Relaxed crystal structures

AgI (P4/nmm), relaxed in optB86b-vdW:
{"group": "P4/nmm", "origin": 2, "cell": {"a": 4.385, "c": 6.426}, "sites": [["I", "2c", 0.25, 0.25, 0.2949], ["Ag", "2a", 0.75, 0.25, 0]]}

ZnSe (P4/nmm), relaxed in optB86b-vdW:
{"group": "P4/nmm", "origin": 2, "cell": {"a": 4.081, "c": 5.365}, "sites": [["Se", "2c", 0.25, 0.25, 0.2779], ["Zn", "2a", 0.75, 0.25, 0]]}

AuI (P4/nmm), relaxed in optB86b-vdW:
{"group": "P4/nmm", "origin": 2, "cell": {"a": 4.107, "c": 6.902}, "sites": [["I", "2c", 0.25, 0.25, 0.3064], ["Au", "2a", 0.75, 0.25, 0]]}

SnS (P4/nmm), relaxed in optB86b-vdW:
{"group": "P4/nmm", "origin": 2, "cell": {"a": 4.88, "c": 4.205}, "sites": [["Sn", "2c", 0.25, 0.25, 0.295], ["S", "2a", 0.75, 0.25, 0]]}

MgTe (P4/nmm), relaxed in optB86b-vdW:
{"group": "P4/nmm", "origin": 2, "cell": {"a": 4.801, "c": 5.348}, "sites": [["Te", "2c", 0.25, 0.25, 0.2871], ["Mg", "2a", 0.75, 0.25, 0]]}

AgI (P63mc), relaxed in optB86b-vdW:
{"group": "P6_3mc", "cell": {"a": 4.614, "c": 7.564}, "sites": [["Ag", "2b", "1/3", "2/3", 0], ["I", "2b", "1/3", "2/3", 0.3733]]}

AgI (P63mc), relaxed in optB86b-vdW:
{"group": "P6_3mc", "cell": {"a": 4.447, "c": 14.818}, "sites": [["Ag", "2a", 0, 0, 0], ["Ag", "2b", "1/3", "2/3", 0.1033], ["I", "2a", 0, 0, 0.1938], ["I", "2b", "1/3", "2/3", 0.9091]]}

AgI (Fm-3m), relaxed in optB86b-vdW:
{"group": "Fm-3m", "cell": {"a": 6.073}, "sites": [["Ag", "4a", 0, 0, 0], ["I", "4b", 0.5, 0.5, 0.5]]}
